Relaxed structures from a DFT study of these cases:
- tetrakis(dimethylamido)hafnium adsorbed on a full inhibitor layer of butylphosphonic acid (bound by BuPO3H2 + OH* → PC4H10O3* + H2O; 3.4 per nm²) on amorphous TiO2 with 4.1 OH per nm²
- the reaction [C4H10O3P]H* + Hf(NMe2)4 → [C4H10O3P]Hf(NMe2)3* + HNMe2 (Hf(NMe2)4 = tetrakis(dimethylamido)hafnium) at a full inhibitor layer of butylphosphonic acid (bound by BuPO3H2 + OH* → PC4H10O3* + H2O; 3.4 per nm²) on amorphous TiO2 with 4.1 OH per nm²
- the reaction O-H* + Hf(NMe2)4 → O-Hf(NMe2)3* + HNMe2 (Hf(NMe2)4 = tetrakis(dimethylamido)hafnium) at a full inhibitor layer of butylphosphonic acid (bound by BuPO3H2 + OH* → PC4H10O3* + H2O; 3.4 per nm²) on amorphous TiO2 with 4.1 OH per nm²
- tetrakis(dimethylamido)hafnium adsorbed on a full inhibitor layer of butylphosphonic acid (bound by BuPO3H2 + OH* → PC4H10O3* + H2O; 3.4 per nm²), less one molecule per cell, on amorphous TiO2 with 4.1 OH per nm²
- the reaction O-H* + Hf(NMe2)4 → O-Hf(NMe2)3* + HNMe2 (Hf(NMe2)4 = tetrakis(dimethylamido)hafnium) at a full inhibitor layer of butylphosphonic acid (bound by BuPO3H2 + OH* → PC4H10O3* + H2O; 3.4 per nm²), less one molecule per cell, on amorphous TiO2 with 4.1 OH per nm²
- the reaction [C4H10O3P]H* + Hf(NMe2)4 → [C4H10O3P]Hf(NMe2)3* + HNMe2 (Hf(NMe2)4 = tetrakis(dimethylamido)hafnium) at a full inhibitor layer of butylphosphonic acid (bound by BuPO3H2 + OH* → PC4H10O3* + H2O; 3.4 per nm²), less one molecule per cell, on amorphous TiO2 with 4.1 OH per nm²

They can include metastable forms and reference structures, such as a clean host or a free molecule. Learned potentials proposed many of the starting structures, and made any amorphous part.

A slab (C22H59HfN3O83P4Ti36), relaxed in r2SCAN+rVV10 with the first 47 atoms held:
208
Lattice="13 0 0 -6.5 11.2583 0 0 0 32.5" pbc="T T F"
O 7.145 3.862 6
O -3.152 5.491 6.403
O 4.19 3.112 6.476
O 3.922 0.177 6.751
Ti 8.773 4.061 6.781
O -2.293 8.465 6.923
O 9.6 2.466 7.042
Ti 5.65 3.967 7.07
Ti -2.344 6.75 7.476
Ti 3.905 1.723 7.724
O 5.365 5.664 7.66
Ti -2.189 10.043 7.885
O -0.652 6.258 7.987
Ti 9.406 1.253 8.396
O 8.118 4.448 8.43
O 4.618 8.38 8.356
O 4.009 11.092 8.418
O 5.609 2.754 8.466
O 7.615 0.843 8.588
O 2.293 1.978 8.579
O -0.467 9.516 8.633
O -3.709 9.711 8.83
Ti 5.281 6.845 9.042
O 4.681 0.531 9.054
O -3.212 6.684 9.059
O 7.301 7.459 9.077
O 1.489 4.777 9.332
O 6.505 10.214 9.358
Ti 4.756 9.804 9.48
Ti 6.247 1.338 9.596
Ti 8.244 5.801 9.605
Ti 0.101 5.889 9.558
Ti -5.105 9.102 9.731
O 9.809 2.031 9.945
O 3.756 6.204 9.909
Ti 1.299 1.832 10.098
Ti 0.307 9.35 10.187
O 2.165 9.78 10.227
O -0.526 1.768 10.281
O 6.402 5.481 10.282
O 0.693 7.411 10.531
Ti 2.87 4.807 10.566
O -1.097 5.112 10.661
O 4.293 3.589 10.766
O 5.373 8.192 10.752
O -0.17 11.157 10.923
O 1.778 0.325 10.963
O 6.787 2.57 11.087
Ti 10.99 1.418 11.199
O 8.884 5.031 11.152
O 1.823 3.087 11.326
O -1.361 8.977 11.335
O 4.381 10.727 11.256
Ti 5.807 4.257 11.435
O -4.462 8.797 11.448
Ti -2.458 4.956 11.815
Ti 2.688 10.099 11.94
O 10.674 3.064 12.14
O 1.975 5.532 12.101
O 8.805 0.688 12.181
O 4.699 5.618 12.304
Ti 1.517 7.307 12.296
O 3.131 8.157 12.349
Ti -2.898 8.589 12.277
Ti 5.111 7.545 12.397
O 0.945 9.326 12.42
O -2.496 6.787 12.463
Ti 7.465 1.782 12.657
Ti -0.72 10.354 12.708
Ti 2.182 0.092 12.754
O -2.678 10.524 12.819
O 6.847 7.057 12.955
O 11.91 1.193 13.098
Ti 1.917 3.401 13.192
O 6.265 3.928 13.353
O 5.532 9.091 13.413
O 6.272 0.712 13.481
O 2.273 1.665 13.579
O -2.114 4.824 13.741
O -5.513 10.426 13.733
Ti -1.433 3.032 13.825
O 0.291 3.675 13.843
O 0.432 6.856 13.824
H 0.252 5.907 13.945
O -3.756 8.22 14.02
Ti 7.336 8.442 13.991
Ti 5.352 10.866 14.045
O 8.314 2.608 14.101
Ti 4.762 5.037 14.125
O 3.244 4.105 14.227
O -0.909 9.235 14.213
O 3.56 10.584 14.19
Ti -2.945 6.465 14.358
O 4.452 6.841 14.436
O 8.56 5.554 14.922
H 7.166 0.301 15.038
Ti 7.423 4.196 15.023
O 10.701 2.553 15.297
O 1.592 8.706 15.265
Ti -0.222 8.088 15.408
H 4.282 1.758 15.504
O -1.759 6.994 15.535
O 7.95 0.304 15.618
O 5.889 4.987 15.638
O 6.774 8.01 15.654
O 12.298 0.055 15.795
Ti 9.044 1.893 15.756
Ti 2.701 9.907 15.865
Ti 5.113 7.398 16.076
O 4.188 8.897 16.298
H 5.011 0.406 16.378
C 4.731 1.46 16.457
O 8.072 3.185 16.493
H 5.652 2.034 16.595
O 0.236 3.941 16.656
O 3.223 6.017 16.714
H 2.234 6.165 16.693
H 2.957 3.484 16.755
O 0.542 6.413 16.81
O 10.09 0.528 16.857
H -0.202 3.064 16.994
H -2.352 5.133 17.006
P 11.646 0.565 17.138
O -0.399 9.116 17.05
H 2.863 1.067 17.429
C 3.749 1.686 17.601
O -0.846 1.896 17.575
P -0.028 5.172 17.563
C 3.289 3.137 17.737
H 5.322 3.948 17.735
H 8.389 5.322 17.691
O 1.947 9.805 17.709
H -5.509 10.116 17.667
H 8.257 7.08 17.795
C -1.779 5.21 17.931
O 5.205 6.668 17.865
P 3.949 5.811 18.132
H -2.208 7.304 18.206
H 0.769 7.278 18.245
P 0.592 9.346 18.213
H 5.083 9.682 18.249
H 6.985 0.982 18.276
C 4.38 4.076 18.275
H 2.418 3.192 18.392
C 8.278 6.157 18.384
C 5.545 10.651 18.433
H 4.183 1.344 18.549
H -1.926 4.265 18.472
C -5.934 10.549 18.58
H 0.98 0.301 18.673
C -2.217 6.387 18.805
H 8.848 2.655 18.881
O 0.693 5.067 18.902
H 7.306 6.054 18.863
O 0.735 7.964 18.97
H -3.485 9.332 19.064
C 6.954 0.66 19.323
H 4.567 3.888 19.338
O 3.108 6.315 19.251
H -1.164 10.436 19.302
H 5.101 11.066 19.345
C 9.398 6.176 19.408
C -0.077 10.48 19.421
H 9.046 0.192 19.46
H -1.49 6.514 19.611
H 7.157 8.693 19.674
H 6.236 1.319 19.822
C -5.493 9.726 19.784
C 8.801 2.289 19.909
C -3.978 9.759 19.943
C 8.326 0.843 19.963
H 9.395 5.234 19.968
H -3.789 6.965 20.143
H -3.63 10.791 20.052
H 3.392 8.463 20.229
H 9.794 2.4 20.35
H 0.969 2.874 20.314
H 0.151 10.054 20.403
H 8.119 2.948 20.454
H 2.536 2.131 20.663
Hf 1.549 5.85 20.703
H 7.031 10.123 20.688
H -3.645 9.2 20.819
H 8.277 0.509 21.006
C 1.754 2.795 21.07
C 3.294 8.457 21.314
N 2.295 4.096 21.407
H -0.683 4.005 21.609
H -2.112 5.046 21.559
H -1.803 7.515 21.639
H 2.851 9.419 21.625
N -0.255 6.065 21.676
H 4.308 8.426 21.745
N 2.488 7.343 21.756
H -0.167 8.139 21.934
H 1.33 2.288 21.951
H 4.189 3.354 21.981
C -1.105 4.938 21.992
C -0.84 7.302 22.134
C 3.371 3.981 22.37
H 3.784 4.963 22.604
H -1.237 4.819 23.079
H -1.04 7.283 23.218
C 2.31 7.381 23.196
H 3.032 3.518 23.309
H 1.68 6.555 23.535
H 1.837 8.319 23.527
H 3.275 7.307 23.721

A slab (C24H66HfN4O83P4Ti36), relaxed in r2SCAN+rVV10 with the first 47 atoms held:
218
Lattice="13 0 0 -6.5 11.2583 0 0 0 32.5" pbc="T T F"
O 7.145 3.862 6
O -3.152 5.491 6.403
O 4.19 3.112 6.476
O 3.922 0.177 6.751
Ti 8.773 4.061 6.781
O -2.293 8.465 6.923
O 9.6 2.466 7.042
Ti 5.65 3.967 7.07
Ti -2.344 6.75 7.476
Ti 3.905 1.723 7.724
O 5.365 5.664 7.66
Ti -2.189 10.043 7.885
O -0.652 6.258 7.987
Ti 9.406 1.253 8.396
O 8.118 4.448 8.43
O 4.618 8.38 8.356
O 4.009 11.092 8.418
O 5.609 2.754 8.466
O 7.615 0.843 8.588
O 2.293 1.978 8.579
O -0.467 9.516 8.633
O -3.709 9.711 8.83
Ti 5.281 6.845 9.042
O 4.681 0.531 9.054
O -3.212 6.684 9.059
O 7.301 7.459 9.077
O 1.489 4.777 9.332
O 6.505 10.214 9.358
Ti 4.756 9.804 9.48
Ti 6.247 1.338 9.596
Ti 8.244 5.801 9.605
Ti 0.101 5.889 9.558
Ti -5.105 9.102 9.731
O 9.809 2.031 9.945
O 3.756 6.204 9.909
Ti 1.299 1.832 10.098
Ti 0.307 9.35 10.187
O 2.165 9.78 10.227
O -0.526 1.768 10.281
O 6.402 5.481 10.282
O 0.693 7.411 10.531
Ti 2.87 4.807 10.566
O -1.097 5.112 10.661
O 4.293 3.589 10.766
O 5.373 8.192 10.752
O -0.17 11.157 10.923
O 1.778 0.325 10.963
O 6.782 2.572 11.092
O 8.882 5.014 11.145
Ti 10.989 1.415 11.197
O 1.818 3.088 11.332
O -1.356 8.972 11.341
O 4.383 10.727 11.254
Ti 5.805 4.261 11.441
O -4.472 8.805 11.447
Ti -2.461 4.946 11.81
Ti 2.687 10.106 11.937
O 10.675 3.055 12.142
O 1.987 5.531 12.104
O 8.806 0.694 12.177
O 4.706 5.618 12.321
Ti 1.532 7.311 12.271
Ti -2.904 8.592 12.263
O -2.523 6.782 12.44
Ti 5.108 7.547 12.397
O 3.145 8.168 12.35
O 0.953 9.322 12.413
Ti 7.462 1.78 12.661
Ti -0.715 10.34 12.73
Ti 2.183 0.093 12.754
O -2.678 10.518 12.82
O 6.845 7.066 12.951
O 11.917 1.19 13.107
Ti 1.916 3.405 13.203
O 6.268 3.923 13.367
O 5.522 9.093 13.428
O 6.277 0.708 13.489
O 2.271 1.667 13.575
O -2.121 4.82 13.738
O 0.389 6.859 13.742
O -5.518 10.431 13.732
Ti -1.431 3.025 13.826
O 0.289 3.685 13.865
H 0.283 5.906 13.91
O -3.762 8.229 14.001
Ti 7.332 8.449 13.988
O 8.313 2.591 14.119
Ti 4.766 5.025 14.148
Ti 5.353 10.867 14.065
O 3.238 4.11 14.246
O -0.869 9.251 14.235
O 3.559 10.614 14.195
Ti -2.971 6.468 14.325
O 4.447 6.818 14.473
O 8.536 5.549 14.896
H 7.177 0.289 15.038
Ti 7.42 4.183 15.043
O 1.616 8.696 15.234
O 10.717 2.55 15.309
Ti -0.184 8.018 15.376
O -1.792 7.032 15.483
O 7.939 0.295 15.648
O 5.881 4.954 15.675
O 6.795 7.996 15.653
O 12.314 0.046 15.828
Ti 9.051 1.888 15.766
Ti 2.696 9.906 15.859
Ti 5.131 7.411 16.092
O 4.215 8.919 16.245
O 0.553 6.226 16.431
O 8.106 3.19 16.512
H -2.31 4.949 16.609
H 2.287 6.187 16.749
O 0.405 3.743 16.771
O 10.09 0.522 16.861
O 3.27 6.129 16.888
H -0.139 2.896 17.118
H 8.912 6.674 17.124
O -0.31 8.835 17.121
P 11.64 0.524 17.166
P -0.037 5.115 17.299
H 2.774 3.495 17.635
C -1.806 5.088 17.565
H 2.123 1.036 17.709
O -0.853 1.845 17.65
O 1.996 9.737 17.717
O 5.266 6.844 17.948
H -1.866 7.214 18.01
H 4.492 1.759 18.126
H -1.968 4.157 18.123
H 5.191 4.163 18.063
C 9.141 6.453 18.171
P 0.687 9.172 18.246
H 5.067 9.61 18.168
P 3.958 6.12 18.347
C -2.354 6.292 18.338
H 8.647 5.502 18.394
C 5.439 10.589 18.465
C 3.228 3.423 18.627
H 6.527 10.521 18.564
C 2.563 0.987 18.709
C 4.373 4.428 18.743
O 0.581 5.265 18.747
C 3.701 1.991 18.849
H -3.953 8.517 18.818
H -0.307 11.244 18.772
H 7.504 7.657 18.916
H -3.593 11.222 18.876
H 8.641 3.365 19.004
H 0.595 6.206 19.026
C 8.582 7.554 19.055
O 0.981 7.9 19.105
H 1.986 7.542 19.2
H 2.439 3.667 19.342
C -0.123 10.326 19.339
H 1.765 1.198 19.426
H -2.124 6.173 19.403
O 3.133 6.8 19.389
H -1.101 9.894 19.58
H 3.724 11.252 19.575
H 4.156 1.905 19.843
H 4.786 4.443 19.756
C 4.777 11.031 19.775
C 8.771 2.991 20.03
H 7.196 5.16 19.964
H 11.736 0.705 20.121
H 9.741 2.491 20.09
H -4.224 7.337 20.109
H 7.99 2.23 20.189
H 1.627 11.082 20.348
H -0.55 2.773 20.415
H -1.143 4.426 20.47
H 4.381 9.053 20.521
H 6.881 9.238 20.493
C 0.678 10.603 20.611
C 4.866 9.971 20.87
N 8.682 4.053 21.01
C 7.404 4.729 20.954
H -1.365 7.903 21.032
H 6.118 1.151 21.107
C -0.631 3.656 21.066
H 0.933 9.654 21.093
H 6.578 4.038 21.192
H 0.385 4.034 21.25
C 6.294 9.667 21.306
H -0.481 6.456 21.54
C 6.419 0.22 21.6
H 6.805 10.575 21.641
H 7.358 5.549 21.681
H 4.287 10.321 21.732
C -1.197 7.211 21.875
H -1.008 10.969 21.887
H -3.614 8.348 22.026
H 6.311 8.952 22.131
N -1.359 3.392 22.291
N -2.429 6.608 22.329
Hf 10.042 4.614 22.424
H 8.138 1.116 22.574
H -0.706 1.406 22.573
H -0.711 7.795 22.674
C 7.249 0.535 22.836
C -3.346 7.622 22.811
C -0.75 2.369 23.104
H 8.725 7.171 23.174
H 1.083 10.874 23.325
H 0.281 2.631 23.384
H 6.68 1.111 23.566
H 7.276 3.538 23.62
H -2.912 8.196 23.645
H 11.675 2.222 24.02
N 9.104 4.367 24.204
C 7.784 3.879 24.523
H 7.163 4.66 24.99
H -2.208 5.247 25.105
H 7.822 3.034 25.226
C 9.803 4.859 25.376
H 9.254 5.676 25.868
H 9.953 4.065 26.123

A slab (C24H66HfN4O83P4Ti36), relaxed in r2SCAN+rVV10 with the first 47 atoms held:
218
Lattice="13 0 0 -6.5 11.2583 0 0 0 32.5" pbc="T T F"
O 7.145 3.862 6
O -3.152 5.491 6.403
O 4.19 3.112 6.476
O 3.922 0.177 6.751
Ti 8.773 4.061 6.781
O -2.293 8.465 6.923
O 9.6 2.466 7.042
Ti 5.65 3.967 7.07
Ti -2.344 6.75 7.476
Ti 3.905 1.723 7.724
O 5.365 5.664 7.66
Ti -2.189 10.043 7.885
O -0.652 6.258 7.987
Ti 9.406 1.253 8.396
O 8.118 4.448 8.43
O 4.618 8.38 8.356
O 4.009 11.092 8.418
O 5.609 2.754 8.466
O 7.615 0.843 8.588
O 2.293 1.978 8.579
O -0.467 9.516 8.633
O -3.709 9.711 8.83
Ti 5.281 6.845 9.042
O 4.681 0.531 9.054
O -3.212 6.684 9.059
O 7.301 7.459 9.077
O 1.489 4.777 9.332
O 6.505 10.214 9.358
Ti 4.756 9.804 9.48
Ti 6.247 1.338 9.596
Ti 8.244 5.801 9.605
Ti 0.101 5.889 9.558
Ti -5.105 9.102 9.731
O 9.809 2.031 9.945
O 3.756 6.204 9.909
Ti 1.299 1.832 10.098
Ti 0.307 9.35 10.187
O 2.165 9.78 10.227
O -0.526 1.768 10.281
O 6.402 5.481 10.282
O 0.693 7.411 10.531
Ti 2.87 4.807 10.566
O -1.097 5.112 10.661
O 4.293 3.589 10.766
O 5.373 8.192 10.752
O -0.17 11.157 10.923
O 1.778 0.325 10.963
O 6.779 2.572 11.102
O 8.879 5.02 11.148
Ti 10.989 1.417 11.197
O 1.819 3.087 11.328
O -1.365 8.976 11.333
O 4.382 10.727 11.256
Ti 5.803 4.263 11.444
O -4.463 8.803 11.447
Ti -2.463 4.95 11.809
Ti 2.686 10.105 11.938
O 10.671 3.058 12.14
O 1.982 5.532 12.095
O 8.805 0.695 12.181
O 4.703 5.623 12.315
Ti 1.529 7.309 12.278
O 3.141 8.166 12.345
Ti -2.9 8.593 12.276
O -2.516 6.784 12.45
Ti 5.108 7.551 12.398
O 0.949 9.322 12.411
Ti 7.463 1.779 12.667
Ti -0.72 10.338 12.721
Ti 2.176 0.088 12.754
O -2.682 10.526 12.822
O 6.844 7.063 12.965
O 11.916 1.196 13.101
Ti 1.904 3.396 13.195
O 6.251 3.936 13.38
O 5.526 9.092 13.427
O 6.278 0.7 13.493
O 2.252 1.661 13.582
O -2.135 4.816 13.734
O -5.518 10.423 13.738
Ti -1.44 3.029 13.827
O 0.418 6.833 13.771
O 0.278 3.693 13.853
H 0.273 5.879 13.903
O -3.769 8.222 14.018
Ti 7.325 8.441 14.008
O 8.298 2.607 14.122
Ti 4.753 5.038 14.142
Ti 5.354 10.872 14.052
O 3.235 4.105 14.214
O -0.906 9.209 14.195
O 3.559 10.604 14.182
Ti -2.968 6.463 14.336
O 4.429 6.837 14.448
O 8.541 5.548 14.918
H 7.176 0.312 15.01
Ti 7.405 4.199 15.052
O 1.591 8.717 15.207
O 10.695 2.558 15.305
Ti -0.193 8.024 15.371
O -1.768 6.986 15.492
O 7.934 0.313 15.626
O 5.875 5.016 15.673
O 6.762 7.992 15.674
O 12.306 0.071 15.802
Ti 9.035 1.9 15.775
Ti 2.688 9.911 15.84
Ti 5.103 7.382 16.086
O 4.168 8.882 16.248
H 2.594 0.748 16.327
O 8.068 3.194 16.518
H 3.086 3.17 16.553
H 2.291 6.068 16.613
O 0.589 6.317 16.591
O 0.334 3.85 16.727
O 3.264 5.867 16.731
O 10.085 0.515 16.849
H -2.296 5.003 16.759
H 4.515 2.246 16.983
P 11.637 0.546 17.149
H -0.166 3.009 17.074
H 8.962 6.766 17.148
O -0.378 8.932 17.052
C 2.65 1.206 17.317
C 3.487 2.478 17.297
P -0.035 5.189 17.418
H 1.63 1.422 17.64
O -0.884 1.875 17.628
C -1.796 5.185 17.71
O 1.932 9.784 17.676
H 3.071 0.468 18.007
O 5.083 6.844 17.967
H 5.377 9.586 17.978
H 5.378 4.169 18.124
H -1.837 7.316 18.113
P 3.853 5.95 18.227
C 9.15 6.602 18.213
P 0.568 9.357 18.19
H -1.945 4.276 18.305
H 6.172 0.253 18.391
C -2.354 6.411 18.441
C 5.501 10.579 18.404
H 8.613 5.683 18.473
H 6.565 10.709 18.635
C 3.529 3.151 18.665
C 4.484 4.352 18.728
H -3.92 8.71 18.703
H 7.518 7.894 18.833
O 0.539 5.201 18.877
H 2.516 3.442 18.963
H 9.058 3.504 19.001
H 1.418 5.649 19.028
C -4.41 7.778 19.002
C -0.276 10.656 19.074
O 2.801 6.476 19.159
H 1.597 7.684 19.158
O 0.76 8.213 19.239
H -1.304 10.311 19.232
H 3.86 2.419 19.41
H 3.584 10.725 19.365
H 10.317 2.381 19.539
H -2.15 6.296 19.509
C 4.637 10.716 19.66
C 9.404 2.895 19.849
H 4.829 4.53 19.753
H 8.628 2.128 20.014
H -4.249 7.646 20.076
H 4.713 8.616 20.102
H 7.936 0.036 20.224
H 11.338 0.41 20.163
H 0.386 1.464 20.173
H 0.144 3.209 20.165
H 6.187 1.805 20.435
C 0.387 11.03 20.397
H 8.215 5.222 20.609
C 4.87 9.562 20.629
C 0.441 2.366 20.799
N 9.632 3.694 21.033
H 5.918 9.564 20.952
C 6.183 0.929 21.095
H 1.498 2.519 21.069
H 0.393 10.156 21.055
H -1.204 7.459 21.248
H 5.131 0.668 21.258
C 8.458 4.473 21.377
H 0.98 6.362 21.376
H 7.568 3.835 21.499
H 2.902 9.536 21.53
C 3.946 9.638 21.837
N -0.4 2.271 21.976
H -2.599 6.716 22.049
C -1.518 6.872 22.123
N -0.818 5.608 22.2
C 0.618 5.804 22.249
H -0.077 0.209 22.308
H 7.89 1.574 22.259
Hf -1.723 3.788 22.267
H 1.14 4.844 22.275
H 8.604 5.002 22.325
C 6.851 1.275 22.418
H 4.049 10.597 22.353
H 4.158 8.845 22.556
C -0.007 1.175 22.83
H 6.343 2.097 22.925
H -1.334 7.491 23.015
H 6.852 0.414 23.091
H 0.916 6.37 23.145
H 1.036 1.282 23.169
H 9.8 1.772 23.616
H -0.642 1.128 23.717
N 10.561 3.658 24.158
C 9.799 2.465 24.467
H 8.747 2.691 24.699
H -1.823 5.47 24.995
H 10.219 1.923 25.327
C -2.401 4.585 25.264
H 9.588 4.911 25.557
H -1.939 4.136 26.156

A slab (C16H42O83P4Ti36), relaxed in r2SCAN+rVV10 with the first 47 atoms held:
181
Lattice="13 0 0 -6.5 11.2583 0 0 0 30" pbc="T T F"
O 7.145 3.862 6
O -3.152 5.491 6.403
O 4.19 3.112 6.476
O 3.922 0.177 6.751
Ti 8.773 4.061 6.781
O -2.293 8.465 6.923
O 9.6 2.466 7.042
Ti 5.65 3.967 7.07
Ti -2.344 6.75 7.475
Ti 3.905 1.723 7.724
O 5.365 5.664 7.66
Ti -2.189 10.043 7.885
O -0.652 6.258 7.987
Ti 9.406 1.253 8.396
O 8.118 4.448 8.43
O 4.618 8.38 8.356
O 4.009 11.092 8.418
O 5.609 2.754 8.466
O 7.615 0.843 8.588
O 2.293 1.978 8.579
O -0.467 9.516 8.633
O -3.709 9.711 8.83
Ti 5.281 6.845 9.042
O 4.681 0.531 9.054
O -3.212 6.684 9.059
O 7.301 7.459 9.077
O 1.489 4.777 9.332
O 6.505 10.214 9.357
Ti 4.756 9.804 9.48
Ti 6.247 1.338 9.596
Ti 8.244 5.801 9.605
Ti 0.101 5.889 9.558
Ti -5.105 9.102 9.731
O 9.809 2.031 9.945
O 3.756 6.204 9.909
Ti 1.299 1.832 10.098
Ti 0.307 9.35 10.187
O 2.165 9.78 10.227
O -0.526 1.768 10.281
O 6.402 5.481 10.282
O 0.693 7.411 10.531
Ti 2.87 4.807 10.566
O -1.097 5.112 10.661
O 4.293 3.589 10.766
O 5.373 8.192 10.752
O -0.17 11.157 10.923
O 1.778 0.325 10.963
O 6.776 2.572 11.102
O 8.878 5.017 11.147
Ti 10.989 1.417 11.195
O 1.817 3.087 11.33
O -1.366 8.973 11.335
O 4.384 10.727 11.256
Ti 5.803 4.263 11.444
O -4.464 8.799 11.446
Ti -2.464 4.949 11.808
Ti 2.688 10.105 11.942
O 10.67 3.057 12.14
O 1.98 5.531 12.096
O 8.801 0.698 12.171
O 4.699 5.616 12.316
Ti 1.524 7.306 12.284
O 3.139 8.16 12.344
Ti -2.902 8.588 12.277
Ti 5.104 7.544 12.394
O 0.948 9.323 12.41
O -2.522 6.78 12.451
Ti 7.458 1.776 12.665
Ti -0.721 10.334 12.721
Ti 2.176 0.086 12.753
O -2.685 10.522 12.824
O 6.844 7.05 12.962
O 11.926 1.199 13.09
Ti 1.903 3.396 13.197
O 6.255 3.936 13.384
O 5.528 9.079 13.425
O 6.275 0.696 13.494
O 2.251 1.659 13.581
O -2.134 4.816 13.735
O -5.524 10.417 13.728
Ti -1.439 3.029 13.826
O 0.405 6.823 13.771
O 0.28 3.69 13.869
H 0.243 5.87 13.893
O -3.771 8.216 14.019
Ti 7.323 8.429 14.004
Ti 5.363 10.87 14.027
O 8.29 2.598 14.126
Ti 4.756 5.032 14.144
O 3.558 10.599 14.13
O 3.235 4.103 14.215
O -0.908 9.207 14.198
Ti -2.973 6.457 14.341
O 4.432 6.827 14.45
O 8.545 5.537 14.945
H 7.179 0.297 14.999
Ti 7.403 4.189 15.065
O 1.595 8.692 15.165
O 10.687 2.555 15.297
Ti -0.193 8.022 15.374
O -1.773 6.984 15.492
O 7.936 0.289 15.619
O 5.872 5.003 15.685
O 6.773 7.97 15.672
O 12.31 0.092 15.768
Ti 9.033 1.886 15.768
Ti 2.703 9.89 15.782
Ti 5.106 7.384 16.086
O 4.208 8.908 16.191
H 2.697 0.827 16.276
O 8.065 3.17 16.528
H 3.086 3.259 16.554
H 2.25 6.125 16.624
O 0.561 6.341 16.623
O 10.09 0.497 16.826
O 0.325 3.879 16.787
H -2.312 4.993 16.811
O 3.226 5.939 16.75
H 4.533 2.382 17.014
P 11.643 0.548 17.123
H -0.181 3.033 17.113
O -0.372 8.948 17.051
C 2.7 1.27 17.274
C 3.489 2.572 17.3
P -0.052 5.219 17.469
H 8.694 6.289 17.46
H 1.661 1.444 17.561
O -0.901 1.88 17.613
O 1.994 9.695 17.611
C -1.816 5.202 17.76
H 6.024 0.255 17.911
H -2.087 7.339 17.92
H 5.503 9.586 17.933
H 3.122 0.537 17.968
O 5.044 6.907 17.982
P 0.59 9.457 18.139
H 5.317 4.275 18.2
P 3.792 6.044 18.253
H -1.957 4.305 18.377
C -2.402 6.436 18.447
C 5.547 10.582 18.366
C 9.073 6.392 18.483
H -4.252 8.532 18.551
H 6.592 10.786 18.627
C 3.47 3.23 18.676
C 4.403 4.446 18.778
C -0.109 10.965 18.785
H 8.303 0.676 18.947
H 2.443 3.497 18.946
O 0.524 5.263 18.925
H 6.53 2.42 18.98
H 8.744 5.496 19.021
H 1.387 5.75 19.062
H 7.381 7.586 19.138
C 8.471 7.639 19.118
O 2.742 6.604 19.166
H 1.491 7.859 19.277
O 0.697 8.448 19.334
H 3.614 10.491 19.29
H 3.796 2.498 19.422
H -0.982 10.708 19.393
H -2.001 6.507 19.463
C 7.402 0.555 19.557
C 4.648 10.659 19.6
H 4.714 4.619 19.815
C 6.853 1.932 19.905
H 11.195 0.404 20.039
H 8.772 2.93 19.976
H -4.176 7.771 20.144
H 5.03 8.628 20.165
H 7.714 0.032 20.467
H 5.962 1.827 20.533
C 7.889 2.799 20.605
C 5.026 9.613 20.642
H 7.495 3.791 20.834
H 6.049 9.794 20.99
H 8.214 2.344 21.543
H 3.048 9.374 21.488
C 4.063 9.609 21.821
H 4.035 10.585 22.312
H 4.346 8.867 22.568
